Relaxed structures: SrPb2SiCl2

In SrPb2SiCl2, every Pb atom was replaced by Ca or Ba. Each began in the structure of SrPb2SiCl2, and the atoms and the lattice relaxed within its symmetry.

SrPb2SiCl2 (Immm), relaxed in rVV10 (our DFT code):
{"group": "Immm", "cell": {"a": 4.32, "b": 6.533, "c": 13.323}, "sites": [["Cl", "4j", 0, 0.5, 0.3519], ["Pb", "4i", 0, 0, 0.364], ["Si", "2d", 0, 0.5, 0], ["Sr", "2a", 0, 0, 0]]}

SrPb2SiCl2 (Immm), relaxed in LDA (VASP):
{"group": "Immm", "cell": {"a": 4.231, "b": 6.303, "c": 12.978}, "sites": [["Cl", "4j", 0, 0.5, 0.3507], ["Pb", "4i", 0, 0, 0.3626], ["Si", "2d", 0, 0.5, 0], ["Sr", "2a", 0, 0, 0]]}

SrPb2SiCl2 (Immm), relaxed in optB88-vdW (CP2K):
{"group": "Immm", "cell": {"a": 4.32, "b": 6.57, "c": 13.644}, "sites": [["Cl", "4j", 0, 0.5, 0.3552], ["Pb", "4i", 0, 0, 0.3649], ["Si", "2d", 0, 0.5, 0], ["Sr", "2a", 0, 0, 0]]}

SrCa2SiCl2 (Immm), relaxed in rVV10 (our DFT code):
{"group": "Immm", "cell": {"a": 4.282, "b": 6.046, "c": 12.901}, "sites": [["Ca", "4i", 0, 0, 0.3517], ["Cl", "4j", 0, 0.5, 0.3188], ["Si", "2d", 0, 0.5, 0], ["Sr", "2a", 0, 0, 0]]}

SrCa2SiCl2 (Immm), relaxed in LDA (VASP):
{"group": "Immm", "cell": {"a": 4.051, "b": 5.896, "c": 12.595}, "sites": [["Ca", "4i", 0, 0, 0.344], ["Cl", "4j", 0, 0.5, 0.3188], ["Si", "2d", 0, 0.5, 0], ["Sr", "2a", 0, 0, 0]]}

Ba2SrSiCl2 (Immm), relaxed in rVV10 (our DFT code):
{"group": "Immm", "cell": {"a": 4.781, "b": 6.351, "c": 13.409}, "sites": [["Ba", "4i", 0, 0, 0.3386], ["Cl", "4j", 0, 0.5, 0.3438], ["Si", "2d", 0, 0.5, 0], ["Sr", "2a", 0, 0, 0]]}

Ba2SrSiCl2 (Immm), relaxed in LDA (VASP):
{"group": "Immm", "cell": {"a": 4.625, "b": 6.185, "c": 12.929}, "sites": [["Ba", "4i", 0, 0, 0.3332], ["Cl", "4j", 0, 0.5, 0.3451], ["Si", "2d", 0, 0.5, 0], ["Sr", "2a", 0, 0, 0]]}

Ba2SrSiCl2 (Immm), relaxed in optB88-vdW (CP2K):
{"group": "Immm", "cell": {"a": 4.777, "b": 6.381, "c": 13.728}, "sites": [["Ba", "4i", 0, 0, 0.3434], ["Cl", "4j", 0, 0.5, 0.3441], ["Si", "2d", 0, 0.5, 0], ["Sr", "2a", 0, 0, 0]]}

SrCa2SiCl2 (Immm), held on the lattice of SrPb2SiCl2, relaxed in r2SCAN+rVV10 (our DFT code):
{"group": "Immm", "cell": {"a": 4.249, "b": 6.464, "c": 13.456}, "sites": [["Ca", "4i", 0, 0, 0.3557], ["Cl", "4j", 0, 0.5, 0.3211], ["Si", "2d", 0, 0.5, 0], ["Sr", "2a", 0, 0, 0]]}

SrCa2SiCl2 (Immm), held on the lattice of SrPb2SiCl2, relaxed in rVV10 (our DFT code):
{"group": "Immm", "cell": {"a": 4.326, "b": 6.535, "c": 13.302}, "sites": [["Ca", "4i", 0, 0, 0.3557], ["Cl", "4j", 0, 0.5, 0.3237], ["Si", "2d", 0, 0.5, 0], ["Sr", "2a", 0, 0, 0]]}

SrCa2SiCl2 (Immm), held on the lattice of SrPb2SiCl2, relaxed in LDA (VASP):
{"group": "Immm", "cell": {"a": 4.235, "b": 6.304, "c": 12.954}, "sites": [["Ca", "4i", 0, 0, 0.3523], ["Cl", "4j", 0, 0.5, 0.3215], ["Si", "2d", 0, 0.5, 0], ["Sr", "2a", 0, 0, 0]]}
